Relaxed structures from a DFT study of these cases:
- the etch step (*O)(*Si)(*SiH)SiH + H2O2(g) → (*Si)(*SiH)SiH(OH) + *OOH (H2O2 breaking the Si-O back bond; O inserted in one of its back bonds) on Si(100)-(2×1), with one H on each dimer atom
- the etch step H2O2(g) → H2O (near the surface, with no covalent bond to it) + O (on the site's own Si and its neighbour Si), with the surface's Si-Si parted (the first reaction of H2O2 near the Si-O back bond of (*O)(*Si)(*SiH)SiH; O inserted in one of its back bonds) on Si(100)-(2×1), with one H on each dimer atom

They can include metastable forms, forms that only their symmetry keeps from distorting, and reference structures, such as a clean host or a free molecule. Many lattices were held, and may come from another functional. Learned potentials proposed many of the starting structures, and made any amorphous part.

A slab (26 H, 3 O and 56 Si atoms), relaxed in r2SCAN+rVV10 with the first 32 atoms held:
85
Lattice="10.8715 0 0 0 10.8715 0 0 0 25" pbc="T T F"
H 0.806 0.806 6.005
H 6.239 0.804 6
H 1.912 1.912 6.005
H 7.35 1.914 6
H 3.524 3.524 6.005
H 8.957 3.522 6
H 4.63 4.63 6.005
H 10.068 4.632 6
H 0.804 6.239 6
H 6.242 6.242 6.005
H 7.348 7.348 6.005
H 1.914 7.35 6
H 3.522 8.957 6
H 8.959 8.959 6.005
H 4.632 10.068 6
H 10.066 10.066 6.005
Si 0 0 6.928
Si 5.436 0 6.928
Si 2.718 2.718 6.928
Si 8.154 2.718 6.928
Si 0 5.436 6.928
Si 5.436 5.436 6.928
Si 2.718 8.154 6.928
Si 8.154 8.154 6.928
Si 4.077 1.359 8.287
Si 9.513 1.359 8.287
Si 1.359 4.077 8.287
Si 6.795 4.077 8.287
Si 4.077 6.795 8.287
Si 9.513 6.795 8.287
Si 1.359 9.513 8.287
Si 6.795 9.513 8.287
Si 8.128 0.023 9.639
Si 5.449 2.697 9.643
Si 10.857 2.736 9.642
Si 8.175 5.414 9.628
Si 2.697 5.456 9.643
Si 0.032 8.119 9.638
Si 5.409 8.181 9.644
Si 2.736 10.862 9.658
Si 4.078 4.085 10.927
Si 6.803 6.797 10.9
Si 9.52 9.506 10.892
Si 1.372 1.39 10.953
Si 6.776 1.352 11.074
Si 9.5 4.066 11.053
Si 1.36 6.779 11.088
Si 4.069 9.512 11.093
Si 5.469 5.426 12.218
Si 8.153 8.165 12.211
Si 0.013 10.847 12.21
Si 2.717 2.78 12.3
Si 5.413 0.016 12.499
Si 8.155 2.701 12.451
Si 10.832 5.427 12.46
Si 2.724 8.132 12.493
Si 9.533 1.205 13.667
Si 6.76 4.142 13.704
Si 4.223 6.726 13.7
Si 9.433 6.883 13.699
Si 6.868 9.44 13.703
Si 1.289 9.576 13.72
Si 3.998 1.475 13.769
Si 1.254 3.937 13.769
Si 2.188 0.504 14.941
Si 0.392 2.097 14.919
Si 7.672 5.941 14.925
Si 5.987 7.655 14.917
Si 10.365 8.654 14.933
Si 8.641 10.331 14.929
Si 5.045 3.202 15
O 1.987 4.746 15.03
Si 3.594 5.093 15.259
H 2.536 0.126 16.346
H 10.865 2.496 16.301
H 5.548 2.734 16.323
H 8.051 5.566 16.319
H 5.583 8.02 16.307
H 10.735 8.267 16.326
H 8.271 10.747 16.314
H 3.725 5.624 16.64
H 1.428 4.382 16.94
O 2.666 3.064 17.451
H 2.191 2.233 17.599
O 1.644 4.029 17.822

A slab (26 H, 3 O and 56 Si atoms), relaxed in r2SCAN+rVV10 with the first 32 atoms held:
85
Lattice="10.8715 0 0 0 10.8715 0 0 0 25" pbc="T T F"
H 0.806 0.806 6.005
H 6.239 0.804 6
H 1.912 1.912 6.005
H 7.35 1.914 6
H 3.524 3.524 6.005
H 8.957 3.522 6
H 4.63 4.63 6.005
H 10.068 4.632 6
H 0.804 6.239 6
H 6.242 6.242 6.005
H 7.348 7.348 6.005
H 1.914 7.35 6
H 3.522 8.957 6
H 8.959 8.959 6.005
H 4.632 10.068 6
H 10.066 10.066 6.005
Si 0 0 6.928
Si 5.436 0 6.928
Si 2.718 2.718 6.928
Si 8.154 2.718 6.928
Si 0 5.436 6.928
Si 5.436 5.436 6.928
Si 2.718 8.154 6.928
Si 8.154 8.154 6.928
Si 4.077 1.359 8.287
Si 9.513 1.359 8.287
Si 1.359 4.077 8.287
Si 6.795 4.077 8.287
Si 4.077 6.795 8.287
Si 9.513 6.795 8.287
Si 1.359 9.513 8.287
Si 6.795 9.513 8.287
Si 8.128 0.023 9.638
Si 5.451 2.698 9.645
Si 10.865 2.733 9.64
Si 8.16 5.42 9.628
Si 2.698 5.455 9.645
Si 0.033 8.12 9.639
Si 5.411 8.175 9.645
Si 2.734 10.869 9.658
Si 4.072 4.077 10.933
Si 6.785 6.788 10.926
Si 9.521 9.509 10.892
Si 1.383 1.4 10.969
Si 9.495 4.067 11.025
Si 6.781 1.353 11.075
Si 1.362 6.778 11.088
Si 4.07 9.514 11.076
Si 8.155 8.165 12.211
Si 0.014 10.855 12.208
Si 2.73 2.79 12.336
Si 5.445 5.404 12.254
Si 8.181 2.697 12.437
Si 10.812 5.418 12.432
Si 5.417 0.005 12.484
Si 2.724 8.151 12.481
Si 9.57 1.23 13.68
Si 6.797 4.136 13.697
Si 4.229 6.776 13.709
Si 9.44 6.882 13.691
Si 6.89 9.458 13.7
Si 1.293 9.59 13.71
Si 4.006 1.434 13.777
Si 1.232 3.962 13.765
Si 7.681 5.949 14.926
Si 6.013 7.68 14.918
Si 10.376 8.655 14.92
Si 8.664 10.349 14.925
Si 2.196 0.483 14.976
Si 0.429 2.114 14.957
Si 5.274 2.976 15.042
O 1.865 4.922 14.957
Si 3.342 5.437 15.396
O 4.296 4.135 15.734
H 5.953 2.289 16.175
H 2.551 0.035 16.347
H 10.861 2.513 16.323
H 8.066 5.574 16.318
H 5.604 8.041 16.308
H 10.749 8.266 16.312
H 8.291 10.751 16.313
H 3.187 6.158 16.681
H 3.335 3.222 17.217
O 2.748 2.539 17.57
H 2.3 2.951 18.314

A slab (26 H, 3 O and 56 Si atoms), relaxed in r2SCAN+rVV10 with the first 32 atoms held:
85
Lattice="10.8715 0 0 0 10.8715 0 0 0 25" pbc="T T F"
H 0.806 0.806 6.005
H 6.239 0.804 6
H 1.912 1.912 6.005
H 7.35 1.914 6
H 3.524 3.524 6.005
H 8.957 3.522 6
H 4.63 4.63 6.005
H 10.068 4.632 6
H 0.804 6.239 6
H 6.242 6.242 6.005
H 7.348 7.348 6.005
H 1.914 7.35 6
H 3.522 8.957 6
H 8.959 8.959 6.005
H 4.632 10.068 6
H 10.066 10.066 6.005
Si 0 0 6.928
Si 5.436 0 6.928
Si 2.718 2.718 6.928
Si 8.154 2.718 6.928
Si 0 5.436 6.928
Si 5.436 5.436 6.928
Si 2.718 8.154 6.928
Si 8.154 8.154 6.928
Si 4.077 1.359 8.287
Si 9.513 1.359 8.287
Si 1.359 4.077 8.287
Si 6.795 4.077 8.287
Si 4.077 6.795 8.287
Si 9.513 6.795 8.287
Si 1.359 9.513 8.287
Si 6.795 9.513 8.287
Si 8.129 0.022 9.641
Si 5.452 2.696 9.642
Si 10.856 2.739 9.64
Si 8.172 5.415 9.628
Si 2.697 5.457 9.643
Si 0.031 8.121 9.639
Si 5.411 8.18 9.646
Si 2.738 10.857 9.654
Si 1.37 1.384 10.943
Si 4.083 4.088 10.923
Si 6.805 6.798 10.907
Si 9.519 9.504 10.898
Si 6.779 1.354 11.077
Si 9.498 4.069 11.051
Si 1.36 6.781 11.089
Si 4.07 9.51 11.094
Si 5.467 5.43 12.223
Si 8.162 8.155 12.225
Si 0.009 10.854 12.209
Si 2.728 2.766 12.28
Si 5.417 0.012 12.498
Si 8.155 2.708 12.454
Si 10.83 5.428 12.456
Si 2.722 8.134 12.498
Si 9.535 1.216 13.671
Si 1.257 3.915 13.727
Si 6.763 4.153 13.708
Si 4.228 6.735 13.712
Si 9.439 6.873 13.726
Si 6.869 9.436 13.705
Si 1.29 9.587 13.717
Si 3.997 1.467 13.763
Si 2.189 0.507 14.948
Si 0.396 2.106 14.923
Si 5.993 7.658 14.932
Si 10.36 8.673 14.924
Si 8.634 10.344 14.926
Si 5.045 3.199 14.989
O 1.996 4.723 14.989
Si 7.673 5.939 14.952
Si 3.59 5.092 15.257
H 0.694 5.187 16.219
H 2.547 0.12 16.344
H 0.023 2.551 16.297
H 5.532 2.731 16.32
H 8.04 5.555 16.343
H 5.578 8.03 16.316
H 10.723 8.359 16.338
H 8.273 10.753 16.314
H 3.688 5.589 16.652
O 0.028 5.531 16.844
H 0.652 7.189 17.485
O 0.908 6.285 17.725

A slab (26 H, 3 O and 56 Si atoms), relaxed in r2SCAN+rVV10 with the first 32 atoms held:
85
Lattice="10.8715 0 0 0 10.8715 0 0 0 25" pbc="T T F"
H 0.806 0.806 6.005
H 6.239 0.804 6
H 1.912 1.912 6.005
H 7.35 1.914 6
H 3.524 3.524 6.005
H 8.957 3.522 6
H 4.63 4.63 6.005
H 10.068 4.632 6
H 0.804 6.239 6
H 6.242 6.242 6.005
H 7.348 7.348 6.005
H 1.914 7.35 6
H 3.522 8.957 6
H 8.959 8.959 6.005
H 4.632 10.068 6
H 10.066 10.066 6.005
Si 0 0 6.928
Si 5.436 0 6.928
Si 2.718 2.718 6.928
Si 8.154 2.718 6.928
Si 0 5.436 6.928
Si 5.436 5.436 6.928
Si 2.718 8.154 6.928
Si 8.154 8.154 6.928
Si 4.077 1.359 8.287
Si 9.513 1.359 8.287
Si 1.359 4.077 8.287
Si 6.795 4.077 8.287
Si 4.077 6.795 8.287
Si 9.513 6.795 8.287
Si 1.359 9.513 8.287
Si 6.795 9.513 8.287
Si 8.126 0.024 9.639
Si 5.448 2.698 9.643
Si 10.859 2.736 9.641
Si 8.176 5.413 9.628
Si 2.697 5.455 9.643
Si 0.032 8.118 9.637
Si 5.409 8.182 9.645
Si 2.737 10.86 9.657
Si 4.077 4.084 10.929
Si 6.802 6.796 10.9
Si 9.52 9.506 10.89
Si 1.374 1.388 10.952
Si 6.775 1.354 11.075
Si 9.505 4.066 11.052
Si 1.362 6.779 11.088
Si 4.07 9.515 11.094
Si 5.468 5.427 12.219
Si 8.154 8.164 12.21
Si 0.011 10.848 12.207
Si 2.719 2.775 12.301
Si 8.154 2.705 12.446
Si 5.413 0.019 12.504
Si 10.837 5.425 12.462
Si 2.725 8.134 12.492
Si 9.524 1.204 13.66
Si 6.761 4.145 13.702
Si 4.224 6.73 13.703
Si 9.437 6.883 13.697
Si 6.87 9.438 13.703
Si 1.29 9.578 13.715
Si 4.001 1.48 13.78
Si 1.259 3.932 13.771
Si 2.18 0.508 14.939
Si 0.38 2.095 14.913
Si 7.676 5.941 14.923
Si 5.991 7.655 14.92
Si 10.367 8.656 14.929
Si 8.641 10.331 14.929
Si 5.053 3.211 15.01
O 2.002 4.717 15.033
Si 3.594 5.101 15.264
H 2.522 0.09 16.337
H 10.843 2.5 16.294
H 5.565 2.744 16.329
H 8.059 5.563 16.315
H 5.587 8.022 16.309
H 10.74 8.27 16.321
H 8.275 10.751 16.313
H 3.717 5.648 16.64
O 2.659 2.945 17.145
H 1.798 3.387 17.075
H 2.392 1.228 17.865
O 2.45 2.094 18.302

A slab (26 H, 3 O and 56 Si atoms), relaxed in r2SCAN+rVV10 with the first 32 atoms held:
85
Lattice="10.8715 0 0 0 10.8715 0 0 0 25" pbc="T T F"
H 0.806 0.806 6.005
H 6.239 0.804 6
H 1.912 1.912 6.005
H 7.35 1.914 6
H 3.524 3.524 6.005
H 8.957 3.522 6
H 4.63 4.63 6.005
H 10.068 4.632 6
H 0.804 6.239 6
H 6.242 6.242 6.005
H 7.348 7.348 6.005
H 1.914 7.35 6
H 3.522 8.957 6
H 8.959 8.959 6.005
H 4.632 10.068 6
H 10.066 10.066 6.005
Si 0 0 6.928
Si 5.436 0 6.928
Si 2.718 2.718 6.928
Si 8.154 2.718 6.928
Si 0 5.436 6.928
Si 5.436 5.436 6.928
Si 2.718 8.154 6.928
Si 8.154 8.154 6.928
Si 4.077 1.359 8.287
Si 9.513 1.359 8.287
Si 1.359 4.077 8.287
Si 6.795 4.077 8.287
Si 4.077 6.795 8.287
Si 9.513 6.795 8.287
Si 1.359 9.513 8.287
Si 6.795 9.513 8.287
Si 8.127 0.023 9.64
Si 5.45 2.697 9.644
Si 10.858 2.736 9.64
Si 8.174 5.414 9.627
Si 2.697 5.455 9.644
Si 0.032 8.119 9.639
Si 5.409 8.182 9.644
Si 2.736 10.86 9.656
Si 1.372 1.387 10.949
Si 4.077 4.083 10.93
Si 6.802 6.798 10.9
Si 9.52 9.508 10.893
Si 9.5 4.065 11.049
Si 6.777 1.353 11.077
Si 1.361 6.779 11.089
Si 4.07 9.513 11.093
Si 5.466 5.43 12.219
Si 8.155 8.163 12.211
Si 0.011 10.851 12.21
Si 2.718 2.771 12.298
Si 5.414 0.016 12.503
Si 8.159 2.701 12.451
Si 10.832 5.422 12.456
Si 2.721 8.137 12.492
Si 9.539 1.211 13.673
Si 6.765 4.148 13.7
Si 4.227 6.741 13.703
Si 9.439 6.881 13.697
Si 6.875 9.442 13.704
Si 1.293 9.586 13.717
Si 3.989 1.463 13.777
Si 1.252 3.928 13.76
Si 0.398 2.098 14.933
Si 7.675 5.944 14.925
Si 5.994 7.661 14.921
Si 10.373 8.654 14.926
Si 8.649 10.33 14.929
Si 2.188 0.495 14.97
Si 5.039 3.211 14.978
O 1.991 4.746 15.004
Si 3.583 5.101 15.242
H 10.862 2.531 16.302
H 5.546 2.763 16.316
H 8.046 5.562 16.32
H 5.59 8.024 16.312
H 10.743 8.265 16.318
H 8.283 10.739 16.316
H 2.543 0.08 16.354
H 3.707 5.606 16.639
O 2.649 2.858 17.256
H 2.085 3.645 17.306
H 4.371 3.212 17.924
O 3.53 3.076 18.39

A slab (26 H, 3 O and 56 Si atoms), relaxed in r2SCAN+rVV10 with the first 32 atoms held:
85
Lattice="10.8715 0 0 0 10.8715 0 0 0 25" pbc="T T F"
H 0.806 0.806 6.005
H 6.239 0.804 6
H 1.912 1.912 6.005
H 7.35 1.914 6
H 3.524 3.524 6.005
H 8.957 3.522 6
H 4.63 4.63 6.005
H 10.068 4.632 6
H 0.804 6.239 6
H 6.242 6.242 6.005
H 7.348 7.348 6.005
H 1.914 7.35 6
H 3.522 8.957 6
H 8.959 8.959 6.005
H 4.632 10.068 6
H 10.066 10.066 6.005
Si 0 0 6.928
Si 5.436 0 6.928
Si 2.718 2.718 6.928
Si 8.154 2.718 6.928
Si 0 5.436 6.928
Si 5.436 5.436 6.928
Si 2.718 8.154 6.928
Si 8.154 8.154 6.928
Si 4.077 1.359 8.287
Si 9.513 1.359 8.287
Si 1.359 4.077 8.287
Si 6.795 4.077 8.287
Si 4.077 6.795 8.287
Si 9.513 6.795 8.287
Si 1.359 9.513 8.287
Si 6.795 9.513 8.287
Si 8.128 0.023 9.639
Si 5.449 2.697 9.643
Si 10.858 2.736 9.641
Si 8.175 5.414 9.628
Si 2.697 5.456 9.643
Si 0.032 8.118 9.637
Si 5.409 8.182 9.644
Si 2.736 10.861 9.657
Si 4.079 4.085 10.927
Si 6.803 6.797 10.9
Si 9.521 9.506 10.89
Si 1.373 1.39 10.952
Si 6.777 1.353 11.075
Si 9.501 4.065 11.051
Si 1.362 6.78 11.088
Si 4.07 9.512 11.093
Si 5.469 5.427 12.218
Si 8.153 8.165 12.209
Si 0.013 10.847 12.208
Si 2.718 2.78 12.299
Si 5.415 0.015 12.5
Si 8.154 2.704 12.451
Si 10.832 5.427 12.457
Si 2.725 8.133 12.495
Si 9.532 1.205 13.662
Si 6.758 4.145 13.705
Si 4.225 6.728 13.703
Si 9.434 6.882 13.696
Si 6.87 9.438 13.704
Si 1.29 9.577 13.719
Si 3.998 1.474 13.768
Si 1.254 3.937 13.765
Si 2.187 0.505 14.941
Si 0.39 2.097 14.914
Si 7.674 5.941 14.925
Si 5.99 7.655 14.921
Si 10.366 8.654 14.929
Si 8.642 10.332 14.929
Si 5.043 3.202 15.001
O 1.985 4.748 15.026
Si 3.592 5.093 15.26
H 2.531 0.138 16.35
H 10.859 2.494 16.297
H 5.546 2.736 16.325
H 8.061 5.565 16.317
H 5.586 8.023 16.31
H 10.738 8.266 16.321
H 8.273 10.748 16.313
H 3.72 5.628 16.639
H 1.409 4.421 16.92
O 2.62 3.094 17.47
H 2.118 2.272 17.588
O 1.606 4.078 17.811

A slab (26 H, 3 O and 56 Si atoms), relaxed in r2SCAN+rVV10 with the first 32 atoms held:
85
Lattice="10.8715 0 0 0 10.8715 0 0 0 25" pbc="T T F"
H 0.806 0.806 6.005
H 6.239 0.804 6
H 1.912 1.912 6.005
H 7.35 1.914 6
H 3.524 3.524 6.005
H 8.957 3.522 6
H 4.63 4.63 6.005
H 10.068 4.632 6
H 0.804 6.239 6
H 6.242 6.242 6.005
H 7.348 7.348 6.005
H 1.914 7.35 6
H 3.522 8.957 6
H 8.959 8.959 6.005
H 4.632 10.068 6
H 10.066 10.066 6.005
Si 0 0 6.928
Si 5.436 0 6.928
Si 2.718 2.718 6.928
Si 8.154 2.718 6.928
Si 0 5.436 6.928
Si 5.436 5.436 6.928
Si 2.718 8.154 6.928
Si 8.154 8.154 6.928
Si 4.077 1.359 8.287
Si 9.513 1.359 8.287
Si 1.359 4.077 8.287
Si 6.795 4.077 8.287
Si 4.077 6.795 8.287
Si 9.513 6.795 8.287
Si 1.359 9.513 8.287
Si 6.795 9.513 8.287
Si 8.13 0.026 9.638
Si 5.454 2.705 9.645
Si 10.856 2.734 9.635
Si 8.149 5.425 9.625
Si 2.701 5.458 9.642
Si 0.041 8.122 9.64
Si 5.408 8.175 9.648
Si 2.744 10.844 9.662
Si 1.374 1.379 10.94
Si 4.096 4.108 10.933
Si 6.782 6.796 10.93
Si 9.53 9.514 10.887
Si 9.47 4.06 11.016
Si 6.782 1.359 11.073
Si 1.376 6.781 11.093
Si 4.067 9.481 11.113
Si 8.164 8.173 12.198
Si 0.022 10.851 12.218
Si 2.752 2.758 12.263
Si 5.449 5.438 12.289
Si 10.792 5.426 12.386
Si 5.422 0.009 12.477
Si 8.161 2.708 12.458
Si 2.742 8.092 12.558
Si 1.224 3.911 13.621
Si 9.574 1.243 13.683
Si 3.999 1.444 13.747
Si 6.768 4.136 13.734
Si 9.444 6.88 13.672
Si 6.918 9.491 13.675
Si 1.294 9.571 13.726
Si 4.26 6.736 13.849
O 2.068 4.932 14.709
Si 2.197 0.499 14.942
Si 0.446 2.143 14.927
Si 7.699 5.962 14.923
Si 6.072 7.733 14.914
Si 10.368 8.644 14.92
Si 8.68 10.358 14.921
Si 5.082 3.095 15.015
O 1.023 5.686 15.439
Si 4.065 5.151 15.632
H 2.567 0.135 16.342
H 5.66 2.521 16.27
H 0.07 2.597 16.297
H 1.46 5.636 16.324
H 8.11 5.606 16.313
H 5.712 8.119 16.311
H 10.719 8.258 16.319
H 8.287 10.75 16.307
H 5.32 5.546 16.397
O 3.012 5.236 16.952
H 3.46 5.527 17.75

A slab (26 H, 3 O and 56 Si atoms), relaxed in r2SCAN+rVV10 with the first 32 atoms held:
85
Lattice="10.8715 0 0 0 10.8715 0 0 0 25" pbc="T T F"
H 0.806 0.806 6.005
H 6.239 0.804 6
H 1.912 1.912 6.005
H 7.35 1.914 6
H 3.524 3.524 6.005
H 8.957 3.522 6
H 4.63 4.63 6.005
H 10.068 4.632 6
H 0.804 6.239 6
H 6.242 6.242 6.005
H 7.348 7.348 6.005
H 1.914 7.35 6
H 3.522 8.957 6
H 8.959 8.959 6.005
H 4.632 10.068 6
H 10.066 10.066 6.005
Si 0 0 6.928
Si 5.436 0 6.928
Si 2.718 2.718 6.928
Si 8.154 2.718 6.928
Si 0 5.436 6.928
Si 5.436 5.436 6.928
Si 2.718 8.154 6.928
Si 8.154 8.154 6.928
Si 4.077 1.359 8.287
Si 9.513 1.359 8.287
Si 1.359 4.077 8.287
Si 6.795 4.077 8.287
Si 4.077 6.795 8.287
Si 9.513 6.795 8.287
Si 1.359 9.513 8.287
Si 6.795 9.513 8.287
Si 8.13 0.026 9.638
Si 5.454 2.706 9.645
Si 10.856 2.734 9.634
Si 8.148 5.425 9.624
Si 2.7 5.458 9.642
Si 0.042 8.121 9.641
Si 5.407 8.176 9.648
Si 2.744 10.844 9.662
Si 1.374 1.379 10.939
Si 4.094 4.107 10.933
Si 6.781 6.795 10.929
Si 9.529 9.514 10.887
Si 9.47 4.061 11.015
Si 6.782 1.36 11.073
Si 1.376 6.78 11.094
Si 4.067 9.481 11.114
Si 8.162 8.174 12.197
Si 0.022 10.851 12.218
Si 2.748 2.758 12.263
Si 5.448 5.439 12.288
Si 10.791 5.426 12.387
Si 5.421 0.011 12.478
Si 8.162 2.708 12.458
Si 2.743 8.09 12.559
Si 1.223 3.911 13.624
Si 9.576 1.243 13.682
Si 3.996 1.446 13.747
Si 6.767 4.137 13.733
Si 9.442 6.881 13.67
Si 6.919 9.494 13.675
Si 1.294 9.57 13.725
Si 4.264 6.737 13.851
O 2.078 4.93 14.704
Si 2.197 0.497 14.944
Si 0.447 2.142 14.929
Si 7.697 5.964 14.922
Si 6.073 7.737 14.915
Si 10.369 8.644 14.918
Si 8.682 10.359 14.92
Si 5.08 3.097 15.014
O 1.05 5.729 15.41
Si 4.074 5.157 15.637
H 2.569 0.131 16.342
H 5.659 2.519 16.266
H 0.07 2.597 16.298
H 8.113 5.607 16.31
H 1.477 5.683 16.3
H 5.716 8.122 16.313
H 10.721 8.258 16.316
H 8.29 10.75 16.306
H 5.327 5.546 16.407
O 3.013 5.253 16.95
H 3.459 5.544 17.75
